Relaxed surfaces of Nb5GaSn2 (I4/mcm)

Miller indices refer to the conventional cell with roughly a = 10.6 Å, c = 5.2 Å. A slab's termination, or an adsorbate's site, needn't be the most stable one. Unless it was free, the lattice is the bulk crystal's, which may come from another functional.

A (001) slab with Ga3Nb3Sn10 beyond the crystal's formula (Ga10Nb38Sn24), relaxed in r2SCAN+rVV10:
72
Lattice="10.6453 0 0 0 10.6453 0 0 0 27.6284" pbc="T T F"
Sn 6.318 0.995 8.161
Sn 0.995 4.327 8.161
Sn 9.65 6.318 8.161
Sn 4.327 9.65 8.161
Ga 0 0 8.757
Ga 5.323 5.323 8.757
Sn 3.563 1.759 9.828
Sn 8.886 3.563 9.828
Sn 1.759 7.082 9.828
Sn 7.082 8.886 9.828
Nb 8.407 0.783 10.088
Nb 0.783 2.238 10.088
Nb 6.105 3.084 10.088
Nb 3.084 4.54 10.088
Nb 7.561 6.105 10.088
Nb 4.54 7.561 10.088
Nb 9.863 8.407 10.088
Nb 2.238 9.863 10.088
Nb 5.323 0 11.099
Nb 0 5.323 11.099
Ga 0 0 11.347
Ga 5.323 5.323 11.347
Nb 2.328 0.755 12.53
Sn 7.101 1.779 12.541
Nb 9.891 2.328 12.53
Nb 4.568 2.995 12.53
Sn 1.779 3.544 12.541
Nb 7.65 4.568 12.53
Nb 2.995 6.077 12.53
Sn 8.867 7.101 12.541
Nb 6.077 7.65 12.53
Nb 0.755 8.318 12.53
Sn 3.544 8.867 12.541
Nb 8.318 9.891 12.53
Ga 0 0 13.814
Nb 5.323 0 13.814
Nb 0 5.323 13.814
Ga 5.323 5.323 13.814
Nb 8.318 0.755 15.098
Sn 3.544 1.779 15.087
Nb 0.755 2.328 15.098
Nb 6.077 2.995 15.098
Sn 8.867 3.544 15.087
Nb 2.995 4.568 15.098
Nb 7.65 6.077 15.098
Sn 1.779 7.101 15.087
Nb 4.568 7.65 15.098
Nb 9.891 8.318 15.098
Sn 7.101 8.867 15.087
Nb 2.328 9.891 15.098
Ga 0 0 16.281
Ga 5.323 5.323 16.281
Nb 5.323 0 16.529
Nb 0 5.323 16.529
Nb 2.238 0.783 17.54
Nb 9.863 2.238 17.54
Nb 4.54 3.084 17.54
Nb 7.561 4.54 17.54
Nb 3.084 6.105 17.54
Nb 6.105 7.561 17.54
Nb 0.783 8.407 17.54
Nb 8.407 9.863 17.54
Sn 7.082 1.759 17.8
Sn 1.759 3.563 17.8
Sn 8.886 7.082 17.8
Sn 3.563 8.886 17.8
Ga 0 0 18.871
Ga 5.323 5.323 18.871
Sn 4.327 0.995 19.468
Sn 9.65 4.327 19.468
Sn 0.995 6.318 19.468
Sn 6.318 9.65 19.468

A (001) slab with Ga2Nb2Sn24 beyond the crystal's formula (Ga8Nb32Sn36), relaxed in r2SCAN+rVV10:
76
Lattice="10.6453 0 0 0 10.6453 0 0 0 25.0588" pbc="T T F"
Sn 2.272 0.703 7.031
Sn 9.942 2.272 7.031
Sn 4.62 3.05 7.031
Sn 7.595 4.62 7.031
Sn 3.05 6.026 7.031
Sn 6.026 7.595 7.031
Sn 0.703 8.373 7.031
Sn 8.373 9.942 7.031
Sn 7.13 1.807 7.525
Sn 1.807 3.516 7.525
Sn 8.838 7.13 7.525
Sn 3.516 8.838 7.525
Nb 5.323 0 8.562
Nb 0 5.323 8.562
Ga 0 0 8.694
Ga 5.323 5.323 8.694
Nb 8.3 0.715 9.995
Sn 3.498 1.825 9.995
Nb 0.715 2.345 9.995
Nb 6.038 2.978 9.995
Sn 8.821 3.498 9.995
Nb 2.978 4.608 9.995
Nb 7.667 6.038 9.995
Sn 1.825 7.147 9.995
Nb 4.608 7.667 9.995
Nb 9.93 8.3 9.995
Sn 7.147 8.821 9.995
Nb 2.345 9.93 9.995
Nb 5.323 0 11.136
Nb 0 5.323 11.136
Ga 0 0 11.249
Ga 5.323 5.323 11.249
Nb 2.31 0.736 12.529
Sn 7.114 1.791 12.529
Nb 9.909 2.31 12.529
Nb 4.587 3.013 12.529
Sn 1.791 3.532 12.529
Nb 7.632 4.587 12.529
Nb 3.013 6.059 12.529
Sn 8.854 7.114 12.529
Nb 6.059 7.632 12.529
Nb 0.736 8.336 12.529
Sn 3.532 8.854 12.529
Nb 8.336 9.909 12.529
Ga 0 0 13.809
Ga 5.323 5.323 13.809
Nb 5.323 0 13.923
Nb 0 5.323 13.923
Nb 8.3 0.715 15.064
Sn 3.498 1.825 15.064
Nb 0.715 2.345 15.064
Nb 6.038 2.978 15.064
Sn 8.821 3.498 15.064
Nb 2.978 4.608 15.064
Nb 7.667 6.038 15.064
Sn 1.825 7.147 15.064
Nb 4.608 7.667 15.064
Nb 9.93 8.3 15.064
Sn 7.147 8.821 15.064
Nb 2.345 9.93 15.064
Ga 0 0 16.365
Ga 5.323 5.323 16.365
Nb 5.323 0 16.497
Nb 0 5.323 16.497
Sn 7.13 1.807 17.534
Sn 1.807 3.516 17.534
Sn 8.838 7.13 17.534
Sn 3.516 8.838 17.534
Sn 2.272 0.703 18.027
Sn 9.942 2.272 18.027
Sn 4.62 3.05 18.027
Sn 7.595 4.62 18.027
Sn 3.05 6.026 18.027
Sn 6.026 7.595 18.027
Sn 0.703 8.373 18.027
Sn 8.373 9.942 18.027

A (001) slab with GaNb3Sn10 beyond the crystal's formula (Ga8Nb38Sn24), relaxed in r2SCAN+rVV10:
70
Lattice="10.6453 0 0 0 10.6453 0 0 0 27.6284" pbc="T T F"
Sn 6.32 0.986 8.173
Sn 0.986 4.325 8.173
Sn 9.659 6.32 8.173
Sn 4.325 9.659 8.173
Ga 5.323 5.323 8.774
Sn 3.557 1.759 9.792
Sn 8.886 3.557 9.792
Sn 1.759 7.088 9.792
Sn 7.088 8.886 9.792
Nb 6.11 3.072 10.108
Nb 3.072 4.535 10.108
Nb 7.573 6.11 10.108
Nb 4.535 7.573 10.108
Nb 8.361 0.783 10.158
Nb 0.783 2.284 10.158
Nb 9.862 8.361 10.158
Nb 2.284 9.862 10.158
Nb 5.323 0 11.081
Nb 0 5.323 11.081
Ga 0 0 11.196
Ga 5.323 5.323 11.361
Nb 2.312 0.749 12.501
Nb 9.896 2.312 12.501
Nb 4.558 2.99 12.506
Nb 7.655 4.558 12.506
Nb 2.99 6.087 12.506
Nb 6.087 7.655 12.506
Nb 0.749 8.334 12.501
Nb 8.334 9.896 12.501
Sn 7.089 1.779 12.573
Sn 1.779 3.556 12.573
Sn 8.867 7.089 12.573
Sn 3.556 8.867 12.573
Ga 0 0 13.782
Nb 5.323 0 13.814
Nb 0 5.323 13.814
Ga 5.323 5.323 13.846
Nb 8.313 0.764 15.122
Sn 3.544 1.766 15.055
Nb 0.764 2.333 15.122
Nb 6.072 3.011 15.127
Sn 8.879 3.544 15.055
Nb 3.011 4.574 15.127
Nb 7.634 6.072 15.127
Sn 1.766 7.101 15.055
Nb 4.574 7.634 15.127
Nb 9.881 8.313 15.122
Sn 7.101 8.879 15.055
Nb 2.333 9.881 15.122
Ga 0 0 16.267
Ga 5.323 5.323 16.433
Nb 5.323 0 16.547
Nb 0 5.323 16.547
Nb 2.251 0.787 17.521
Nb 9.858 2.251 17.521
Nb 4.539 3.038 17.47
Nb 7.607 4.539 17.47
Nb 3.038 6.106 17.47
Nb 6.106 7.607 17.47
Nb 0.787 8.395 17.521
Nb 8.395 9.858 17.521
Sn 7.082 1.766 17.836
Sn 1.766 3.564 17.836
Sn 8.88 7.082 17.836
Sn 3.564 8.88 17.836
Ga 0 0 18.855
Sn 4.337 0.998 19.456
Sn 9.647 4.337 19.456
Sn 0.998 6.309 19.456
Sn 6.309 9.647 19.456

A (001) slab with Ga3Nb3Sn8 beyond the crystal's formula (Ga10Nb38Sn22), relaxed in r2SCAN+rVV10:
70
Lattice="10.6453 0 0 0 10.6453 0 0 0 27.6284" pbc="T T F"
Sn 0.993 4.324 8.142
Sn 9.646 6.316 8.142
Sn 4.684 10.007 8.3
Ga 5.307 5.306 8.778
Ga 10.628 10.629 8.778
Sn 8.842 3.519 9.745
Sn 1.749 7.072 9.801
Sn 3.533 1.763 9.852
Sn 7.086 8.856 9.852
Nb 0.761 2.222 10.063
Nb 3.07 4.537 10.081
Nb 7.544 6.084 10.063
Nb 4.524 7.6 10.098
Nb 9.86 8.392 10.081
Nb 2.278 9.846 10.098
Nb 8.351 0.726 10.172
Nb 6.049 3.028 10.172
Nb 5.347 0.025 11.14
Nb 10.616 5.293 11.077
Ga 5.3 5.333 11.337
Ga 0.011 10.623 11.337
Nb 9.88 2.325 12.432
Nb 7.648 4.557 12.432
Nb 2.337 0.743 12.512
Nb 4.58 2.991 12.509
Sn 1.781 3.533 12.536
Nb 2.992 6.082 12.509
Sn 8.856 7.104 12.536
Nb 6.065 7.659 12.512
Nb 0.76 8.315 12.509
Nb 8.314 9.903 12.509
Sn 7.106 1.783 12.626
Sn 3.548 8.87 12.554
Ga 10.633 0.012 13.814
Nb 0.004 5.327 13.769
Ga 5.335 5.311 13.814
Nb 5.319 10.641 13.859
Sn 8.862 3.539 15.002
Sn 3.541 1.789 15.093
Nb 0.743 2.331 15.119
Nb 2.986 4.58 15.117
Nb 7.654 6.065 15.119
Sn 1.775 7.098 15.074
Nb 4.563 7.653 15.119
Nb 9.903 8.309 15.117
Sn 7.112 8.864 15.093
Nb 2.331 9.886 15.119
Nb 8.32 0.766 15.196
Nb 6.088 2.998 15.196
Ga 5.312 5.345 16.292
Ga 0.023 10.635 16.292
Nb 10.621 5.298 16.488
Nb 5.352 0.03 16.551
Nb 2.253 0.785 17.547
Nb 9.919 2.295 17.456
Nb 7.617 4.597 17.456
Nb 3.045 6.122 17.531
Nb 6.108 7.576 17.547
Nb 0.799 8.368 17.531
Nb 4.561 3.101 17.565
Nb 8.424 9.884 17.565
Sn 1.789 3.56 17.776
Sn 8.882 7.112 17.776
Sn 3.573 8.896 17.827
Sn 7.126 1.803 17.883
Ga 0.016 0.017 18.851
Ga 5.34 5.339 18.851
Sn 0.638 5.961 19.329
Sn 4.33 0.999 19.486
Sn 6.322 9.652 19.486

A (001) slab with Ga5Nb3Sn10 beyond the crystal's formula (Ga12Nb38Sn24), relaxed in r2SCAN+rVV10:
74
Lattice="10.6453 0 0 0 10.6453 0 0 0 30.1981" pbc="T T F"
Ga 0.876 2.061 9.188
Sn 9.661 4.226 9.289
Sn 4.35 1.125 9.38
Sn 6.28 9.67 9.44
Sn 1.022 6.215 9.52
Ga 5.318 5.345 10.024
Ga 10.529 10.486 9.988
Sn 7.111 1.813 11.097
Sn 8.88 7.155 11.143
Sn 3.599 8.939 11.054
Nb 2.17 0.759 11.24
Nb 4.641 3.109 11.345
Sn 1.862 3.582 11.347
Nb 7.626 4.599 11.329
Nb 9.873 2.225 11.427
Nb 3.121 6.198 11.423
Nb 6.095 7.569 11.357
Nb 0.843 8.385 11.382
Nb 8.361 9.916 11.381
Nb 10.59 5.314 12.329
Nb 5.349 0.04 12.351
Ga 5.354 5.319 12.631
Ga 0.007 10.629 12.609
Sn 3.533 1.777 13.746
Nb 8.313 0.759 13.794
Nb 6.075 2.99 13.817
Sn 8.857 3.548 13.826
Nb 7.676 6.091 13.797
Nb 4.543 7.626 13.786
Nb 9.872 8.288 13.802
Sn 7.076 8.871 13.836
Nb 2.316 9.882 13.781
Nb 0.747 2.307 13.858
Nb 3.024 4.575 13.902
Sn 1.747 7.074 13.862
Nb 5.324 0.04 15.078
Nb 10.644 5.282 15.12
Ga 5.36 5.353 15.108
Ga 10.608 10.615 15.09
Nb 2.298 0.748 16.296
Nb 4.575 3.016 16.34
Sn 3.576 8.894 16.336
Sn 7.111 1.775 16.372
Nb 9.893 2.333 16.381
Nb 7.655 4.564 16.404
Nb 3.007 6.086 16.417
Sn 8.892 7.097 16.362
Nb 6.096 7.68 16.397
Nb 0.78 8.342 16.412
Nb 8.292 9.877 16.401
Sn 1.79 3.546 16.452
Ga 10.614 0.003 17.567
Ga 5.315 5.339 17.589
Nb 10.619 5.283 17.847
Nb 5.378 0.009 17.869
Nb 6.095 3.098 18.771
Nb 7.607 6.052 18.817
Nb 4.48 7.583 18.816
Nb 9.873 8.399 18.841
Nb 2.202 9.77 18.775
Nb 8.342 0.724 18.869
Sn 3.461 1.741 18.851
Nb 0.681 2.214 18.853
Nb 3.153 4.564 18.958
Sn 8.857 3.51 19.101
Sn 1.723 7.029 19.144
Sn 7.088 8.813 19.055
Ga 5.439 5.482 20.21
Ga 0.004 10.623 20.174
Sn 4.301 9.753 20.678
Sn 0.972 4.198 20.818
Sn 9.688 6.298 20.758
Sn 6.307 1.097 20.909
Ga 4.447 3.262 21.01

A (001) slab with Ga3Nb3Sn6 beyond the crystal's formula (Ga10Nb38Sn20), relaxed in r2SCAN+rVV10:
68
Lattice="10.6453 0 0 0 10.6453 0 0 0 27.6284" pbc="T T F"
Sn 0.994 4.329 8.155
Sn 9.651 6.317 8.155
Ga 0 0 8.794
Ga 5.323 5.323 8.794
Sn 3.594 1.729 9.762
Sn 8.859 3.537 9.792
Sn 1.786 7.109 9.792
Sn 7.051 8.917 9.762
Nb 0.818 2.234 10.076
Nb 3.089 4.505 10.076
Nb 7.556 6.141 10.076
Nb 9.827 8.411 10.076
Nb 8.348 0.735 10.164
Nb 6.057 3.025 10.164
Nb 4.588 7.62 10.164
Nb 2.297 9.911 10.164
Nb 5.323 0 11.069
Nb 0 5.323 11.085
Ga 0 0 11.341
Ga 5.323 5.323 11.341
Nb 2.322 0.749 12.508
Nb 9.875 2.329 12.478
Nb 4.574 3.001 12.508
Sn 1.778 3.545 12.546
Nb 7.652 4.552 12.478
Nb 2.994 6.093 12.478
Sn 8.867 7.101 12.546
Nb 6.071 7.644 12.508
Nb 0.771 8.316 12.478
Nb 8.324 9.897 12.508
Sn 7.089 1.766 12.593
Sn 3.557 8.879 12.593
Ga 0 0 13.814
Nb 0 5.323 13.77
Ga 5.323 5.323 13.814
Nb 5.323 0 13.859
Sn 8.879 3.557 15.035
Sn 1.766 7.089 15.035
Nb 8.316 0.771 15.15
Sn 3.545 1.778 15.082
Nb 0.749 2.322 15.12
Nb 6.093 2.994 15.15
Nb 3.001 4.574 15.12
Nb 7.644 6.071 15.12
Nb 4.552 7.652 15.15
Nb 9.897 8.324 15.12
Sn 7.101 8.867 15.082
Nb 2.329 9.875 15.15
Ga 0 0 16.288
Ga 5.323 5.323 16.288
Nb 5.323 0 16.543
Nb 0 5.323 16.559
Nb 9.911 2.297 17.464
Nb 7.62 4.588 17.464
Nb 3.025 6.057 17.464
Nb 0.735 8.348 17.464
Nb 2.234 0.818 17.553
Nb 4.505 3.089 17.553
Nb 6.141 7.556 17.553
Nb 8.411 9.827 17.553
Sn 7.109 1.786 17.837
Sn 3.537 8.859 17.837
Sn 1.729 3.594 17.867
Sn 8.917 7.051 17.867
Ga 0 0 18.835
Ga 5.323 5.323 18.835
Sn 4.329 0.994 19.473
Sn 6.317 9.651 19.473
